Relaxed surfaces of SSe3Cd4 (I-42m)

Miller indices refer to the conventional cell with roughly a = 6.0 Å, c = 12.1 Å. A slab's termination, or an adsorbate's site, needn't be the most stable one. Unless it was free, the lattice is the bulk crystal's, which may come from another functional.

A (110) slab (12 Cd, 3 S and 9 Se atoms), relaxed in r2SCAN+rVV10 with the first 8 atoms held:
24
Lattice="7.3916 0 0 -2.4572 6.9712 0 0 0 25.1193" pbc="T T F"
Se 3.696 0 11.524
Cd 3.669 2.635 11.46
Se -1.229 3.486 11.524
Cd -1.256 6.121 11.587
S 0 0 13.659
Cd -0.004 2.542 13.659
Se 2.467 3.486 13.659
Cd 2.536 6.13 13.659
Se -1.158 3.425 7.047
Se 1.319 6.925 7.047
Cd 3.993 2.405 7.815
Cd -0.919 5.883 7.764
Cd 0.006 2.695 9.282
Cd 2.395 6.069 9.282
S 2.43 3.512 9.415
Se 7.331 0.043 9.45
Se 3.659 0.019 15.771
Se 6.133 3.514 15.771
Cd -1.32 6.166 15.817
Cd 3.64 2.656 15.921
Cd 0.37 2.404 17.456
Cd 2.79 5.823 17.456
S 2.53 3.441 18.036
Se -2.358 6.901 18.12

A (102) slab (20 Cd, 5 S and 15 Se atoms), relaxed in r2SCAN+rVV10:
40
Lattice="6.0393 0 0 0 17.0731 0 0 0 23.0313" pbc="T T F"
Se 3.035 2.088 7.025
Se 3.082 6.433 7.036
Se 3.049 14.96 7.025
S 3.035 10.667 7.175
Cd 1.851 4.274 7.703
Cd 1.847 8.579 7.733
Cd 1.895 12.776 7.741
Cd 1.75 17.056 7.782
Cd 4.429 2.065 9.25
Cd 4.333 6.396 9.346
Cd 4.382 10.676 9.296
Cd 4.403 15.006 9.274
Se 5.915 4.262 9.38
Se 5.92 8.525 9.42
Se 5.916 12.828 9.373
S 5.914 17.065 9.413
Cd 1.356 0.005 11.485
Se 2.95 2.127 11.478
Cd 1.455 4.318 11.492
S 2.943 6.4 11.516
Cd 1.455 8.482 11.539
Cd 1.356 12.796 11.546
Se 2.937 14.937 11.516
Se 2.95 10.673 11.553
Se 5.92 4.276 13.612
S 5.914 12.809 13.618
Cd 4.382 2.125 13.736
Cd 4.333 6.404 13.685
Se 5.915 8.538 13.652
Se 5.916 17.045 13.658
Cd 4.429 10.735 13.781
Cd 4.403 14.867 13.757
Cd 1.75 12.817 15.25
Cd 1.895 0.024 15.291
Cd 1.847 4.221 15.298
Cd 1.851 8.527 15.328
S 3.035 2.133 15.857
Se 3.082 6.368 15.996
Se 3.035 10.712 16.007
Se 3.049 14.913 16.006

A (001) slab (12 Cd, 3 S and 9 Se atoms), relaxed in r2SCAN+rVV10 with the first 14 atoms held:
24
Lattice="6.0393 0 0 0 6.0393 0 0 0 32.4795" pbc="T T F"
Se 3.02 0 11.678
Se 0 3.02 11.678
Cd 4.485 1.554 13.223
Cd 1.554 4.485 13.223
Se 0 0 14.695
S 3.02 3.02 14.695
Cd 1.554 1.554 16.167
Cd 4.485 4.485 16.167
Se 3.02 0 17.712
Se 0 3.02 17.712
Cd 4.574 1.465 19.256
Cd 1.465 4.574 19.256
S 0 0 20.728
Se 3.02 3.02 20.728
Cd 1.504 4.536 8.433
Se 3.23 2.809 8.543
S 5.893 0.146 8.649
Cd 1.483 1.491 10.113
Cd 4.549 4.556 10.113
Cd 1.47 1.463 22.221
Cd 4.576 4.57 22.221
Se 3.237 0.217 23.81
Se 5.823 2.803 23.81
Cd 1.561 4.478 23.973

A (103) slab (32 Cd, 8 S and 24 Se atoms), relaxed in r2SCAN+rVV10 with the first 22 atoms held:
64
Lattice="11.2953 0 0 3.2291 11.639 0 0 0 27.7706" pbc="T T F"
Cd 3.961 3.555 11.787
Cd 5.575 9.375 11.787
Se 5.641 1.569 12.211
Se 7.256 7.388 12.211
Cd 8.057 2.512 12.685
Cd 9.671 8.331 12.685
Se 9.674 0.45 13.048
Se 11.289 6.269 13.048
Cd 0.827 1.384 13.412
Cd 2.442 7.203 13.412
Se 4.027 5.15 13.885
Se 5.641 10.97 13.885
Cd 4.875 0.168 14.309
Cd 6.49 5.987 14.309
S 8.06 4.031 14.722
S 9.674 9.851 14.722
Cd 10.413 4.899 15.135
Cd 12.027 10.719 15.135
Se 12.093 2.912 15.559
Se 13.707 8.732 15.559
Cd 3.213 3.855 16.033
Cd 4.828 9.675 16.033
Se 2.217 2.713 6.948
S 6.371 1.214 7.943
Cd 4.474 2.788 7.952
S 8.176 6.982 7.983
Se 10.444 0.045 8.623
Se 12.139 5.766 8.625
Cd 7.186 8.997 8.637
Cd 8.568 1.763 8.887
Cd 1.263 1.546 8.962
Cd 10.403 7.567 9.028
Se 4.868 4.889 9.658
Cd 2.937 6.628 9.775
Se 6.26 10.968 9.759
Cd 5.599 0.092 10.035
Cd 7.306 5.768 10.078
Se 8.942 3.767 10.537
Se 10.471 9.669 10.549
Cd 11.443 4.633 10.923
Cd 13.014 10.579 10.864
S 1.629 2.62 11.343
S 3.203 8.524 11.369
Se 4.813 1.76 16.417
Se 6.41 7.589 16.424
Cd 7.242 2.72 16.819
Cd 8.805 8.685 16.826
Se 10.459 6.582 17.17
Se 8.901 0.629 17.281
Cd 11.37 1.631 17.74
Cd 12.941 7.315 17.69
S 5.03 11.341 17.972
S 3.199 5.357 18.096
Cd 5.678 5.715 18.088
Cd 4.343 0.601 18.84
Cd 9.67 4.731 18.8
Cd 11.106 10.475 18.891
Se 7.226 4.01 19.127
Se 8.664 9.869 19.13
Cd 3.384 10.139 19.15
Cd 2.484 3.481 19.766
Se 11.241 3.034 19.928
Se 12.818 8.775 19.955
Se 4.287 2.149 20.82
